Relaxed crystal structures

Sc2CuAl (Fm-3m), relaxed in r2SCAN:
{"group": "Fm-3m", "cell": {"a": 6.66}, "sites": [["Sc", "8c", 0.25, 0.25, 0.25], ["Cu", "4b", 0.5, 0.5, 0.5], ["Al", "4a", 0, 0, 0]]}

ScZrCuZn (F-43m), relaxed in r2SCAN:
{"group": "F-43m", "cell": {"a": 6.579}, "sites": [["Sc", "4a", 0, 0, 0], ["Zr", "4b", 0.5, 0.5, 0.5], ["Cu", "4c", 0.25, 0.25, 0.25], ["Zn", "4d", 0.75, 0.75, 0.75]]}

LiSc2Al (Fm-3m), relaxed in r2SCAN:
{"group": "Fm-3m", "cell": {"a": 6.843}, "sites": [["Sc", "8c", 0.25, 0.25, 0.25], ["Li", "4b", 0.5, 0.5, 0.5], ["Al", "4a", 0, 0, 0]]}

ScZrCuZn (P4mm), relaxed in r2SCAN:
{"group": "P4mm", "cell": {"a": 3.25, "c": 6.742}, "sites": [["Cu", "1a", 0, 0, 0], ["Sc", "1b", 0.5, 0.5, 0.2243], ["Zn", "1a", 0, 0, 0.476], ["Zr", "1b", 0.5, 0.5, 0.7431]]}

ScHfCuZn (P4mm), relaxed in PBEsol:
{"group": "P4mm", "cell": {"a": 3.198, "c": 6.667}, "sites": [["Cu", "1a", 0, 0, 0], ["Sc", "1b", 0.5, 0.5, 0.2447], ["Zn", "1a", 0, 0, 0.5042], ["Hf", "1b", 0.5, 0.5, 0.7597]]}

ScHfCuZn (F-43m), relaxed in PBEsol:
{"group": "F-43m", "cell": {"a": 6.485}, "sites": [["Sc", "4a", 0, 0, 0], ["Hf", "4b", 0.5, 0.5, 0.5], ["Cu", "4c", 0.25, 0.25, 0.25], ["Zn", "4d", 0.75, 0.75, 0.75]]}

Sc2BeHg (Fm-3m), relaxed in PBEsol:
{"group": "Fm-3m", "cell": {"a": 6.677}, "sites": [["Sc", "8c", 0.25, 0.25, 0.25], ["Be", "4b", 0.5, 0.5, 0.5], ["Hg", "4a", 0, 0, 0]]}

Sc2BeZn (Fm-3m), relaxed in r2SCAN:
{"group": "Fm-3m", "cell": {"a": 6.519}, "sites": [["Sc", "8c", 0.25, 0.25, 0.25], ["Be", "4b", 0.5, 0.5, 0.5], ["Zn", "4a", 0, 0, 0]]}

Sc2CuGa (P4/mmm), relaxed in r2SCAN:
{"group": "P4/mmm", "cell": {"a": 3.262, "c": 6.71}, "sites": [["Cu", "1a", 0, 0, 0], ["Sc", "2h", 0.5, 0.5, 0.2378], ["Ga", "1b", 0, 0, 0.5]]}

Sc2CuGa (Fm-3m), relaxed in PBEsol:
{"group": "Fm-3m", "cell": {"a": 6.536}, "sites": [["Sc", "8c", 0.25, 0.25, 0.25], ["Cu", "4b", 0.5, 0.5, 0.5], ["Ga", "4a", 0, 0, 0]]}
